Relaxed point defects in Ag2CdSiTe4 (I-4)

Each is one defect in a periodic cell, named by the atoms that it adds and removes. Nearby atoms may have rearranged, and its site needn't be the most stable one. Unless it was free, the lattice is the bulk crystal's, which may come from another functional.

Ag in place of one Te atom (Ag13Cd6Si6Te23, charge +3), relaxed in r2SCAN:
48
Lattice="-9.612 3.204 -6.1578 -3.204 9.612 6.1578 3.204 9.612 -6.1578" pbc="T T T"
Ag -6.414 9.459 -9.352
Te -4.608 11.145 -7.962
Te -8.134 7.898 -7.829
Te -8.15 14.322 -7.816
Cd -6.736 12.26 -6.588
Cd -6.433 6.388 -6.17
Ag -9.561 9.617 -6.174
Ag -3.339 9.817 -5.952
Te -7.832 17.39 -4.622
Te -7.938 4.657 -4.535
Te -4.919 8.115 -4.52
Te 1.552 8.154 -4.523
Te -1.4 11.065 -4.536
Te -7.972 11.066 -4.435
Ag -3.828 15.675 -3.157
Si -6.414 3.213 -3.13
Ag -9.612 6.402 -3.103
Si -6.42 9.568 -3.082
Si 0.006 9.555 -3.066
Ag -9.619 12.936 -3.081
Ag -3.267 6.364 -3.04
Si -6.357 16.167 -2.984
Ag -3.297 19.37 -2.987
Ag -2.945 12.554 -2.8
Te -11.35 11.142 -1.683
Te -5.014 11.153 -1.656
Te -7.796 14.566 -1.689
Te -1.403 1.683 -1.643
Te -4.985 4.641 -1.594
Te -7.903 8.088 -1.63
Te -1.476 8.056 -1.643
Te -1.528 14.6 -1.643
Te -5.035 17.744 -1.47
Cd -3.123 3.205 -0.051
Ag -6.171 6.591 -0.142
Cd -3.272 9.595 -0.065
Cd -9.62 9.67 -0.021
Ag -12.785 12.793 -0.01
Ag -0.043 12.754 -0.01
Ag -6.437 12.868 -0.031
Cd -3.311 16.081 0.15
Te -1.673 4.958 1.608
Te -1.751 11.33 1.587
Te -8.096 11.397 1.588
Te -4.765 14.252 1.661
Te -4.796 7.895 1.757
Si -3.158 6.412 3.039
Si -3.208 12.81 3.045

Ag in place of one Te atom (Ag13Cd6Si6Te23, charge -1), relaxed in r2SCAN:
48
Lattice="-9.612 3.204 -6.1578 -3.204 9.612 6.1578 3.204 9.612 -6.1578" pbc="T T T"
Ag -6.427 9.46 -9.281
Si -3.178 12.685 -9.33
Ag -6.453 16.015 -9.143
Te -4.724 11.305 -7.89
Te -8.296 7.955 -7.756
Te -8.13 14.308 -7.651
Cd -5.52 13.6 -6.377
Ag -3.395 15.522 -6.283
Cd -6.525 19.08 -6.193
Cd -6.57 6.455 -6.089
Ag -9.537 9.85 -6.021
Ag -3.372 9.795 -6.041
Te -7.624 11.298 -4.666
Te -1.375 11.052 -4.563
Te -7.958 4.594 -4.482
Te 1.549 8.147 -4.476
Te -4.966 8.174 -4.499
Te -7.893 17.338 -4.464
Ag -4.661 14.654 -4.042
Ag -3.13 6.482 -3.171
Si -0.066 15.976 -3.162
Si -6.48 9.676 -3.121
Ag -9.51 12.727 -3.143
Ag -3.256 19.084 -3.125
Si 0.076 9.637 -3.024
Ag -2.982 12.578 -2.941
Si -6.327 15.929 -2.887
Te -4.856 4.622 -1.837
Te -1.48 1.611 -1.721
Te -11.387 11.065 -1.733
Te -5.002 11.187 -1.655
Te -7.813 8.083 -1.612
Te -1.47 8.157 -1.63
Te -1.578 14.569 -1.648
Te -8.043 14.581 -1.531
Te -5.09 17.714 -1.468
Cd -3.133 3.222 -0.082
Cd -3.345 9.587 0.01
Ag -0.1 12.845 0.004
Ag -6.515 12.867 -0.025
Cd -3.315 16.175 0.027
Te -4.885 7.653 1.488
Te -8.125 11.236 1.521
Te -1.66 4.978 1.597
Te -1.735 11.294 1.642
Te -4.703 14.236 1.583
Si -3.224 12.786 3.061
Ag -3.187 9.568 6.106

Ag in place of one Te atom (Ag13Cd6Si6Te23, charge -3), relaxed in r2SCAN:
48
Lattice="-9.612 3.204 -6.1578 -3.204 9.612 6.1578 3.204 9.612 -6.1578" pbc="T T T"
Ag -6.897 9.652 -9.18
Ag -6.499 15.971 -8.977
Te -4.701 11.301 -8.017
Te -8.108 14.122 -7.662
Te -8.438 7.892 -7.622
Cd -6.457 6.529 -6.064
Ag -3.273 9.87 -6.087
Cd -6.544 18.798 -6.116
Ag -9.531 10.026 -5.958
Ag -2.781 14.787 -5.818
Cd -4.925 12.707 -5.59
Te -7.501 11.453 -4.757
Ag -5.139 15.282 -4.709
Te 1.404 8.277 -4.612
Te -7.901 4.675 -4.462
Te -4.993 8.344 -4.52
Te -1.49 11.251 -4.455
Te -8.351 17.565 -4.32
Ag -3.373 13.344 -3.416
Ag -3.196 6.612 -3.304
Si -6.32 3.082 -3.245
Ag -9.443 12.797 -3.227
Ag -3.29 19.055 -3.218
Si -6.62 16.099 -3.074
Si -0.033 9.72 -3.043
Si -6.664 9.741 -2.929
Te -4.679 4.542 -1.935
Te -4.819 11.336 -1.842
Te -1.518 8.147 -1.67
Te -11.199 11.033 -1.688
Te -1.488 14.553 -1.685
Te -5.127 17.658 -1.572
Te -8.016 14.587 -1.536
Te -7.982 7.253 -0.841
Cd -3.391 9.677 -0.101
Ag -0.018 12.739 -0.086
Ag -12.644 12.773 -0.052
Ag -6.391 12.805 -0.126
Cd -3.307 16.106 -0.096
Cd -3.02 3.154 -0.008
Te -8.138 11.214 1.379
Te -4.748 7.626 1.466
Te -1.755 11.3 1.617
Te -4.71 14.258 1.584
Te -1.52 4.984 1.658
Si -3.151 6.408 3.038
Si -3.251 12.767 3.056
Te -4.664 11.133 4.412

Ag in place of one Te atom (Ag13Cd6Si6Te23, charge +2, atomic moments summing to 0.6 μB), loosely relaxed in r2SCAN:
48
Lattice="-9.612 3.204 -6.1578 -3.204 9.612 6.1578 3.204 9.612 -6.1578" pbc="T T T"
Ag -6.381 9.462 -9.336
Te -4.601 11.18 -7.936
Te -8.155 7.922 -7.817
Te -8.181 14.348 -7.802
Cd -6.727 12.307 -6.592
Cd -6.406 6.391 -6.221
Ag -9.57 9.648 -6.153
Cd -6.434 19.251 -6.151
Ag -9.597 22.413 -6.145
Ag -3.323 9.766 -5.966
Te -7.822 17.37 -4.596
Te -7.924 4.682 -4.543
Te -4.924 8.109 -4.514
Te 1.542 8.159 -4.484
Te -1.424 11.084 -4.537
Te -7.949 11.088 -4.434
Ag -3.816 15.478 -3.354
Si -6.417 3.222 -3.139
Ag -9.609 6.41 -3.094
Ag -3.236 6.367 -3.052
Si -6.408 9.575 -3.083
Si -0.008 9.584 -3.065
Si -6.233 16.038 -3.087
Ag -9.621 12.931 -3.045
Ag -3.326 19.334 -2.96
Ag -2.983 12.585 -2.836
Te -11.356 11.139 -1.654
Te -7.787 14.568 -1.696
Te -1.417 1.684 -1.644
Te -4.967 4.646 -1.61
Te -7.89 8.101 -1.62
Te -1.482 8.08 -1.633
Te -5.011 11.154 -1.643
Te -1.549 14.611 -1.632
Te -5.06 17.7 -1.492
Ag -6.169 6.571 -0.143
Cd -3.119 3.207 -0.034
Cd -3.276 9.605 -0.038
Ag -0.069 12.792 0.018
Ag -6.455 12.87 -0.022
Cd -3.324 16.135 0.115
Te -1.682 4.978 1.625
Te -1.753 11.336 1.616
Te -8.105 11.391 1.597
Te -4.745 14.257 1.64
Te -4.799 7.897 1.762
Si -3.175 6.42 3.065
Si -3.215 12.823 3.06

Ag in place of one Te atom (Ag13Cd6Si6Te23, charge -2, atomic moments summing to 0.6 μB), relaxed in r2SCAN:
48
Lattice="-9.612 3.204 -6.1578 -3.204 9.612 6.1578 3.204 9.612 -6.1578" pbc="T T T"
Ag -6.883 9.683 -9.177
Ag -6.483 15.982 -8.906
Te -4.711 11.292 -7.972
Te -8.402 7.882 -7.647
Te -8.097 14.113 -7.599
Cd -6.457 6.436 -6.133
Ag -3.245 9.864 -6.068
Cd -6.572 18.9 -6.138
Ag -9.568 9.93 -5.96
Ag -2.76 14.84 -5.843
Cd -5.01 12.778 -5.601
Te -7.539 11.307 -4.691
Ag -5.077 15.394 -4.74
Te -4.941 8.229 -4.559
Te 1.39 8.293 -4.601
Te -7.912 4.679 -4.441
Te -1.506 11.248 -4.408
Te -8.368 17.614 -4.385
Ag -3.376 13.356 -3.464
Ag -3.117 6.557 -3.287
Si -6.343 3.088 -3.213
Ag -9.464 12.765 -3.211
Ag -3.307 19.078 -3.179
Si -6.631 16.184 -3.147
Si -6.511 9.617 -2.992
Si -0.021 9.719 -3.008
Te -4.68 4.542 -1.932
Te -4.851 11.248 -1.819
Te -1.472 1.535 -1.73
Te -11.258 11.069 -1.697
Te -1.52 14.554 -1.683
Te -1.499 8.135 -1.644
Te -7.952 14.578 -1.632
Te -5.145 17.655 -1.572
Te -7.869 7.527 -0.993
Cd -3.363 9.636 -0.058
Ag -0.045 12.744 -0.1
Ag -6.418 12.777 -0.131
Cd -3.315 16.115 -0.076
Cd -3.051 3.146 0.007
Ag -12.673 12.802 -0.029
Te -8.151 11.235 1.418
Te -4.785 7.637 1.5
Te -1.748 11.295 1.623
Te -4.704 14.224 1.558
Te -1.558 4.952 1.69
Si -3.178 6.399 3.044
Si -3.25 12.757 3.059

Cd in place of one Te atom (Ag12Cd7Si6Te23, charge +2), relaxed in r2SCAN:
48
Lattice="-9.612 3.204 -6.1578 -3.204 9.612 6.1578 3.204 9.612 -6.1578" pbc="T T T"
Ag -6.397 9.525 -9.291
Te -4.599 11.207 -7.885
Te -8.166 7.94 -7.792
Te -8.19 14.369 -7.811
Cd -6.726 12.349 -6.59
Cd -6.427 6.414 -6.196
Ag -9.61 22.417 -6.156
Ag -9.58 9.664 -6.131
Ag -3.315 9.712 -5.965
Te -1.427 11.074 -4.564
Te -7.841 17.409 -4.575
Te -7.934 4.679 -4.542
Te -4.924 8.106 -4.49
Te 1.531 8.168 -4.484
Te -7.935 11.108 -4.431
Cd -3.949 15.149 -3.825
Si -6.436 3.213 -3.139
Ag -9.588 6.43 -3.083
Si -6.388 9.6 -3.087
Si -0.013 9.596 -3.064
Ag -3.238 6.367 -3.023
Ag -9.629 12.91 -3.02
Si -6.304 16.091 -3.033
Ag -3.323 19.301 -2.988
Ag -2.937 12.564 -2.847
Te -7.799 14.573 -1.668
Te -1.432 1.677 -1.65
Te -4.959 4.619 -1.608
Te -7.856 8.116 -1.614
Te -1.481 8.093 -1.625
Te -11.363 11.123 -1.632
Te -4.989 11.18 -1.642
Te -1.556 14.603 -1.609
Te -5.049 17.681 -1.501
Ag -6.111 6.576 -0.167
Cd -3.097 3.205 -0.018
Cd -9.614 9.635 0.008
Cd -3.232 9.648 -0.037
Ag -0.064 12.798 0.025
Ag -6.432 12.874 -0.002
Cd -3.325 16.131 0.112
Te -1.682 4.982 1.645
Te -8.104 11.399 1.604
Te -1.737 11.356 1.654
Te -4.743 14.268 1.666
Te -4.767 7.916 1.755
Si -3.183 6.408 3.082
Si -3.216 12.834 3.088

Cd in place of one Te atom (Ag12Cd7Si6Te23, charge -2), loosely relaxed in r2SCAN:
48
Lattice="-9.612 3.204 -6.1578 -3.204 9.612 6.1578 3.204 9.612 -6.1578" pbc="T T T"
Ag -6.485 9.502 -9.307
Si -3.222 12.761 -9.294
Ag -6.469 15.97 -8.98
Te -4.857 11.412 -7.959
Te -8.235 7.976 -7.712
Te -8.147 14.184 -7.633
Ag -3.546 9.8 -6.225
Cd -6.449 6.473 -6.097
Cd -6.471 19.125 -6.12
Ag -9.602 9.744 -5.989
Cd -6.061 13.166 -5.925
Te -1.512 10.99 -4.735
Te -7.936 4.708 -4.467
Te 1.538 8.153 -4.542
Te -7.78 11.165 -4.486
Te -7.918 17.42 -4.458
Te -4.924 8.191 -4.444
Cd -4.471 14.661 -4.34
Ag -3.083 6.454 -3.142
Si 0 9.666 -3.12
Ag -2.953 12.701 -3.135
Si -0.027 16.02 -3.081
Si -6.461 9.602 -2.998
Ag -9.565 12.822 -3.029
Si -6.324 15.924 -3.042
Ag -3.296 19.189 -2.962
Te -4.833 4.654 -1.828
Te -1.441 1.695 -1.656
Te -4.913 11.196 -1.676
Te -1.458 8.116 -1.618
Te -11.352 11.08 -1.645
Te -1.522 14.565 -1.627
Te -7.783 8.007 -1.45
Te -7.938 14.577 -1.532
Te -5.143 17.668 -1.494
Ag 0.016 12.868 -0.056
Cd -3.273 16.198 -0.053
Cd -3.195 3.242 -0.017
Ag -6.116 6.227 -0.015
Cd -3.181 9.667 -0.014
Ag -12.758 12.833 0.004
Ag -6.417 12.848 -0.008
Te -8.113 11.321 1.581
Te -4.631 14.27 1.582
Te -1.692 4.923 1.716
Te -4.7 7.928 1.66
Te -1.648 11.396 1.66
Si -3.178 12.832 3.089

Cd in place of one Te atom (Ag12Cd7Si6Te23, charge -4), loosely relaxed in r2SCAN:
48
Lattice="-9.612 3.204 -6.1578 -3.204 9.612 6.1578 3.204 9.612 -6.1578" pbc="T T T"
Ag -6.988 9.775 -9.225
Ag -6.37 16.023 -8.728
Te -4.669 11.255 -8.105
Te -8.368 7.906 -7.65
Te -7.6 14.204 -7.035
Ag -3.272 9.712 -6.263
Ag -9.474 16.065 -6.215
Cd -6.434 6.502 -6.063
Cd 0.077 12.758 -6.09
Ag -9.677 9.84 -5.993
Cd -6.504 18.946 -5.994
Cd -5.34 12.504 -5.693
Ag -2.784 15.105 -5.645
Cd -5.466 15.138 -5.09
Te 1.315 8.319 -4.666
Te -1.617 11.146 -4.592
Te -7.703 11.231 -4.648
Te -4.94 8.308 -4.542
Te -7.923 4.75 -4.398
Te -8.317 17.707 -4.247
Ag -3.485 13.211 -3.731
Si -6.319 3.199 -3.158
Ag -3.166 6.625 -3.193
Ag -9.506 12.823 -3.18
Ag -3.239 19.165 -3.161
Si -6.625 16.141 -3.115
Si -6.597 9.615 -2.894
Si 0.116 9.96 -2.928
Te -4.826 11.333 -1.873
Te -4.733 4.666 -1.791
Te -1.477 14.402 -1.806
Te -1.422 1.604 -1.677
Te -1.455 8.202 -1.661
Te -11.201 11.054 -1.619
Te -7.974 14.585 -1.562
Te -5.007 17.546 -1.645
Te -7.748 7.6 -0.759
Cd -3.283 9.717 -0.145
Ag -6.32 12.831 -0.11
Cd -3.152 15.991 -0.136
Ag -12.67 12.771 0.043
Te -8.092 11.354 1.477
Te -4.638 7.758 1.578
Te -1.705 11.39 1.594
Te -4.69 14.307 1.619
Te -1.526 4.873 1.78
Si -3.114 6.383 3.097
Si -3.23 12.797 3.058

Cd in place of one Si atom (Ag12Cd7Si5Te24, charge -2), relaxed in r2SCAN:
48
Lattice="-9.612 3.204 -6.1578 -3.204 9.612 6.1578 3.204 9.612 -6.1578" pbc="T T T"
Ag -6.408 9.573 -9.259
Si -3.189 12.749 -9.24
Ag -6.466 16.048 -9.132
Te -8.138 7.911 -7.757
Te -4.615 11.222 -7.814
Te -8.177 14.298 -7.719
Cd -6.309 12.78 -6.203
Cd -6.535 19.255 -6.192
Ag -9.586 3.21 -6.134
Cd -6.438 6.294 -6.124
Ag -9.615 9.618 -6.148
Ag -3.159 9.648 -6.05
Te -4.761 14.445 -4.695
Te -8.069 17.576 -4.676
Te -4.944 8.159 -4.548
Te -7.899 11.079 -4.541
Te -1.456 11.113 -4.452
Te -7.961 4.64 -4.4
Te 1.561 8.181 -4.447
Ag -3.15 6.434 -3.18
Si -6.43 9.607 -3.089
Si 0.029 9.625 -3.065
Ag -9.624 12.818 -3.091
Ag -3.276 12.775 -3.128
Cd -6.403 16.01 -3.068
Si -0.066 16.024 -3.107
Ag -3.142 19.222 -2.993
Te -4.869 4.682 -1.745
Te -1.457 8.109 -1.653
Te -11.424 11.164 -1.728
Te -1.559 14.542 -1.716
Te -1.407 1.717 -1.634
Te -7.874 8.14 -1.609
Te -4.977 11.112 -1.629
Te -8.003 14.344 -1.493
Te -4.819 17.674 -1.478
Ag -6.352 6.354 -0.118
Ag -0.08 12.881 -0.098
Cd -3.199 3.203 -0.017
Cd -3.214 9.621 -0.006
Cd -3.162 16.115 0.022
Ag -6.433 12.764 0.085
Te -1.713 4.965 1.645
Te -4.744 7.863 1.58
Te -1.688 11.382 1.602
Te -4.645 14.254 1.597
Te -8.122 11.266 1.661
Si -3.164 12.833 3.076

Cd in place of one Si atom (Ag12Cd7Si5Te24, charge -1, atomic moments summing to 0.7 μB), relaxed in r2SCAN:
48
Lattice="-9.612 3.204 -6.1578 -3.204 9.612 6.1578 3.204 9.612 -6.1578" pbc="T T T"
Ag -6.407 9.577 -9.258
Si -3.197 12.753 -9.227
Ag -6.46 16.046 -9.146
Te -8.122 7.913 -7.751
Te -4.626 11.219 -7.804
Te -8.18 14.312 -7.723
Cd -6.323 12.785 -6.186
Cd -6.517 19.248 -6.194
Ag -9.59 3.215 -6.146
Cd -6.444 6.298 -6.093
Ag -3.162 9.641 -6.06
Te -4.758 14.469 -4.692
Te -8.074 17.563 -4.688
Te -4.933 8.157 -4.541
Te 1.567 8.189 -4.451
Te -7.905 11.078 -4.538
Te -1.45 11.103 -4.472
Te -7.969 4.63 -4.4
Ag -3.147 6.423 -3.18
Si -6.426 9.609 -3.092
Si 0.025 9.621 -3.053
Ag -9.638 12.811 -3.096
Ag -3.266 12.771 -3.138
Si -0.048 16.025 -3.115
Cd -6.405 16.009 -3.023
Te -4.869 4.682 -1.741
Te -1.463 8.103 -1.656
Te -11.419 11.158 -1.714
Te -1.57 14.549 -1.72
Te -1.41 1.717 -1.64
Te -7.869 8.135 -1.616
Te -4.973 11.129 -1.636
Te -8.024 14.337 -1.492
Te -4.796 17.69 -1.487
Ag -6.351 6.357 -0.129
Ag -0.104 12.881 -0.101
Cd -3.191 3.21 -0.018
Ag -0.001 6.416 0.002
Cd -3.211 9.618 -0.004
Ag -6.442 12.752 0.078
Cd -3.163 16.109 0.051
Te -1.702 4.961 1.641
Te -4.744 7.86 1.58
Te -1.686 11.38 1.606
Te -4.651 14.243 1.593
Te -8.129 11.273 1.66
Ag -6.34 9.623 3.132
Si -3.158 12.836 3.088

Si in place of one Te atom (Ag12Cd6Si7Te23, charge -1, atomic moments summing to 0.5 μB), loosely relaxed in r2SCAN:
48
Lattice="-9.612 3.204 -6.1578 -3.204 9.612 6.1578 3.204 9.612 -6.1578" pbc="T T T"
Ag -6.393 12.813 -12.301
Ag -6.361 9.601 -9.23
Si -3.214 12.793 -9.219
Ag -6.41 16.006 -9.147
Te -8.156 7.909 -7.81
Te -4.735 11.384 -7.768
Te -8.151 14.261 -7.739
Cd -6.387 6.382 -6.188
Ag -3.24 9.663 -6.201
Cd -0.019 12.808 -6.162
Cd -6.408 19.175 -6.154
Cd -6.288 13.023 -5.878
Ag -3.274 15.815 -5.909
Te -7.903 4.667 -4.502
Te 1.505 8.149 -4.518
Te -4.906 8.159 -4.539
Te -7.905 11.016 -4.55
Te -1.526 11.072 -4.507
Si -4.892 14.619 -4.506
Te -7.885 17.433 -4.514
Ag -3.328 13.036 -3.323
Si -6.294 15.897 -3.185
Ag -3.217 6.393 -3.099
Si -6.432 9.574 -3.076
Si 0.004 9.621 -3.082
Ag -9.567 12.793 -3.095
Ag -3.21 19.175 -3.057
Te -1.47 8.101 -1.66
Te -4.941 11.18 -1.745
Te -7.846 14.503 -1.663
Te -1.483 14.532 -1.695
Te -1.452 1.686 -1.648
Te -4.967 4.722 -1.628
Te -11.338 11.116 -1.637
Te -5.006 17.531 -1.639
Te -7.783 8.028 -1.534
Cd -3.212 9.672 -0.061
Ag 0.01 12.858 -0.051
Ag -0.021 6.392 -0.016
Ag -6.417 12.789 -0.016
Cd -3.226 16.064 -0.041
Te -4.672 7.873 1.602
Te -8.109 11.346 1.645
Te -1.678 11.371 1.616
Te -4.699 14.258 1.613
Te -1.681 4.929 1.658
Si -3.187 6.421 3.063
Si -3.2 12.805 3.059

Si in place of one Ag atom (Ag11Cd6Si7Te24, charge +3), relaxed in r2SCAN:
48
Lattice="-9.612 3.204 -6.1578 -3.204 9.612 6.1578 3.204 9.612 -6.1578" pbc="T T T"
Ag -6.356 9.618 -9.27
Si -3.23 12.675 -9.215
Te -8.158 7.987 -7.825
Te -8.104 14.371 -7.804
Te -4.705 11.271 -7.744
Cd -6.357 6.494 -6.306
Si -9.605 22.419 -6.156
Ag -3.258 9.543 -6.126
Cd -6.435 12.824 -6.099
Ag -9.573 16.017 -6.146
Cd -6.313 19.167 -6.05
Cd -0.149 12.926 -6.033
Te 1.602 8.215 -4.656
Te -8 4.596 -4.643
Te -4.959 8.118 -4.493
Te -7.964 11.08 -4.482
Te -1.568 11.058 -4.529
Te -4.888 14.575 -4.528
Te -7.906 17.453 -4.504
Ag -9.678 6.445 -3.152
Ag -3.201 6.411 -3.094
Si -6.45 9.606 -3.082
Si 0.029 9.747 -3.097
Ag -3.277 12.802 -3.077
Si -6.39 15.998 -3.073
Si -0.164 16.056 -3.098
Ag -9.58 12.858 -3.034
Ag -3.181 19.18 -2.997
Te -1.354 8.095 -1.769
Te -5.021 4.718 -1.722
Te -7.933 8.076 -1.69
Te -1.457 14.448 -1.655
Te -4.978 11.087 -1.634
Te -7.818 14.486 -1.605
Te -4.967 17.518 -1.598
Te -1.377 1.629 -1.473
Te -11.432 11.225 -1.529
Cd -3.161 9.576 -0.113
Cd -3.268 15.891 -0.086
Ag -6.438 6.42 -0.031
Ag -0.001 6.459 -0.002
Ag -6.344 12.814 0.023
Te -4.759 7.929 1.584
Te -1.642 11.289 1.592
Te -1.738 5.086 1.653
Te -8.026 11.348 1.685
Te -4.674 14.19 1.731
Si -3.046 12.771 3.055

Si in place of one Ag atom (Ag11Cd6Si7Te24, charge +2, atomic moments summing to 0.6 μB), relaxed in r2SCAN:
48
Lattice="-9.612 3.204 -6.1578 -3.204 9.612 6.1578 3.204 9.612 -6.1578" pbc="T T T"
Ag -6.348 9.608 -9.245
Si -3.205 12.729 -9.208
Te -8.158 7.963 -7.822
Te -4.679 11.29 -7.753
Te -8.128 14.343 -7.806
Cd -6.387 6.458 -6.257
Ag -9.597 9.647 -6.164
Ag -9.586 16.005 -6.153
Ag -3.244 9.559 -6.129
Cd -6.428 12.823 -6.12
Cd -0.093 12.884 -6.082
Cd -6.337 19.178 -6.076
Te -7.941 4.607 -4.579
Te 1.526 8.142 -4.558
Te -4.947 8.128 -4.503
Te -1.536 11.049 -4.53
Te -7.946 11.079 -4.493
Te -4.892 14.571 -4.523
Te -7.912 17.452 -4.513
Ag -9.658 6.418 -3.137
Ag -3.206 6.414 -3.084
Si -6.439 9.607 -3.082
Si 0.004 9.679 -3.078
Ag -3.251 12.797 -3.084
Si -6.398 16.003 -3.078
Si -0.09 16.025 -3.1
Ag -9.595 12.855 -3.045
Ag -3.184 19.203 -3.017
Te -4.996 4.728 -1.675
Te -7.913 8.081 -1.678
Te -1.411 8.1 -1.697
Te -1.45 14.464 -1.655
Te -1.429 1.723 -1.587
Te -11.38 11.144 -1.586
Te -4.973 11.1 -1.637
Te -7.834 14.497 -1.615
Te -4.971 17.534 -1.623
Cd -3.191 9.596 -0.063
Cd -3.246 15.946 -0.091
Ag -6.435 6.434 -0.009
Ag -6.368 12.811 0.018
Si -0.024 19.206 -0.007
Te -1.706 5.027 1.632
Te -4.734 7.899 1.618
Te -1.672 11.324 1.607
Te -8.052 11.359 1.671
Te -4.693 14.254 1.67
Si -3.118 12.82 3.032

Si in place of one Cd atom (Ag12Cd5Si7Te24, charge +2), relaxed in r2SCAN:
48
Lattice="-9.612 3.204 -6.1578 -3.204 9.612 6.1578 3.204 9.612 -6.1578" pbc="T T T"
Ag -6.439 9.63 -9.162
Ag -6.399 16.018 -9.172
Te -8.176 7.905 -7.782
Te -4.77 11.413 -7.616
Te -8.032 14.207 -7.642
Cd -6.433 6.402 -6.168
Si -6.415 12.818 -6.156
Ag -9.607 9.635 -6.15
Ag -3.152 9.609 -6.133
Ag -9.592 16.04 -6.143
Te -7.812 11.196 -4.663
Te -5.028 14.476 -4.684
Te 1.553 8.113 -4.554
Te -7.963 4.68 -4.507
Te -4.877 8.147 -4.541
Te -1.393 11.052 -4.479
Te -7.953 17.531 -4.501
Ag -3.201 6.387 -3.088
Si 0.037 9.489 -3.076
Si -6.309 9.649 -3.108
Ag -9.624 12.841 -3.134
Ag -3.208 12.794 -3.135
Si -6.525 16 -3.084
Ag -3.198 19.216 -3.075
Si -6.443 3.298 -3.05
Te -1.445 1.672 -1.661
Te -7.856 8.212 -1.7
Te -11.354 11.129 -1.706
Te -1.458 14.464 -1.69
Te -4.97 17.474 -1.695
Te -4.946 4.727 -1.606
Te -1.476 8.085 -1.629
Te -4.956 11.188 -1.629
Te -7.891 14.458 -1.623
Ag -6.456 6.414 -0.055
Cd -3.134 3.206 -0.021
Cd -3.244 9.609 -0.001
Cd -9.637 9.655 -0.024
Ag -12.786 12.804 -0.036
Cd -3.21 15.971 -0.021
Ag -6.457 12.773 0.088
Te -4.75 7.824 1.615
Te -1.713 11.365 1.599
Te -4.72 14.258 1.639
Te -1.641 4.94 1.656
Te -8.202 11.353 1.736
Si -3.209 6.389 3.041
Si -3.207 12.805 3.066

Cd in place of one Ag atom (Ag23Cd13Si12Te48, charge +1), relaxed in r2SCAN:
96
Lattice="-9.612 -9.612 -6.1578 9.612 -9.612 -6.1578 6.408 -6.408 12.3156" pbc="T T T"
Te 1.722 -17.72 -10.645
Ag -0.043 -15.984 -9.213
Te 1.742 -20.745 -7.785
Te -4.655 -14.32 -7.802
Te 1.752 -14.327 -7.793
Ag 3.201 -16.026 -6.157
Cd 6.369 -12.856 -6.201
Cd -0.002 -12.815 -6.157
Cd -9.61 -9.609 -6.157
Ag -3.193 -9.616 -6.155
Ag 3.188 -9.613 -6.155
Ag -3.206 -16.012 -6.148
Te 4.894 -20.983 -4.51
Te 1.512 -17.477 -4.516
Te -1.507 -14.563 -4.521
Te 4.894 -14.568 -4.52
Te -4.889 -11.069 -4.522
Te 1.506 -11.068 -4.516
Te 7.88 -11.104 -4.493
Te -1.509 -8.155 -4.521
Te 4.881 -8.152 -4.527
Ag 3.2 -19.228 -3.071
Si 0.003 -16.017 -3.084
Si 6.403 -16.026 -3.083
Ag -3.201 -12.825 -3.066
Ag 3.208 -12.814 -3.082
Ag 9.622 -12.847 -3.06
Si -6.402 -9.656 -3.064
Si -0.002 -9.611 -3.083
Si 6.386 -9.57 -3.062
Ag -3.216 -6.426 -3.076
Ag 3.19 -6.394 -3.069
Te 4.909 -23.896 -1.661
Te -1.446 -17.526 -1.643
Te 4.953 -17.529 -1.642
Te 1.464 -14.52 -1.644
Te 7.853 -14.52 -1.637
Te -1.45 -11.119 -1.639
Te 4.968 -11.12 -1.648
Te -4.975 -8.123 -1.638
Te 1.453 -8.11 -1.639
Te 7.868 -8.103 -1.628
Te -1.455 -4.718 -1.637
Ag 6.41 -19.218 -0.006
Cd -3.197 -16.022 -0.02
Cd 3.207 -16.019 -0.006
Cd 9.609 -16.023 -0.001
Ag 0.018 -12.814 -0.012
Ag 6.407 -12.817 -0.002
Cd -3.201 -9.622 -0.003
Cd 3.209 -9.605 -0.006
Cd 9.614 -9.616 0.013
Ag -0.004 -6.419 0
Cd 3.238 -3.244 0.039
Te 4.707 -20.658 1.633
Te 1.687 -17.763 1.635
Te 8.095 -17.768 1.635
Te -1.685 -14.274 1.626
Te 4.716 -14.27 1.635
Te 11.115 -14.269 1.643
Te 1.7 -11.358 1.63
Te 8.099 -11.363 1.633
Te -1.7 -7.866 1.635
Te 4.717 -7.861 1.642
Te 1.688 -4.964 1.634
Si 3.199 -19.205 3.08
Si 9.596 -19.224 3.072
Ag 0.026 -15.983 3.066
Ag 6.408 -16.016 3.079
Ag 12.786 -16.044 3.072
Si -3.169 -12.802 3.055
Si 3.213 -12.808 3.068
Si 9.6 -12.816 3.078
Ag 0.005 -9.609 3.073
Ag 6.415 -9.608 3.081
Si 3.204 -6.414 3.079
Te 4.664 -17.718 4.52
Te 11.046 -17.722 4.527
Te 1.77 -14.32 4.525
Te 8.156 -14.321 4.523
Te -1.75 -11.306 4.522
Te 4.664 -11.309 4.516
Te 11.057 -11.31 4.516
Te 1.75 -7.914 4.523
Te 4.651 -4.906 4.522
Cd 0.038 -12.783 6.118
Cd 6.404 -12.818 6.154
Cd 12.767 -12.774 6.198
Ag 3.198 -9.62 6.151
Ag 9.61 -9.608 6.16
Ag 3.206 -3.216 6.168
Te 1.511 -11.067 7.807
Te 7.912 -11.051 7.8
Te 4.884 -8.142 7.785
Si 6.366 -9.622 9.21
Te 7.905 -8.142 10.648
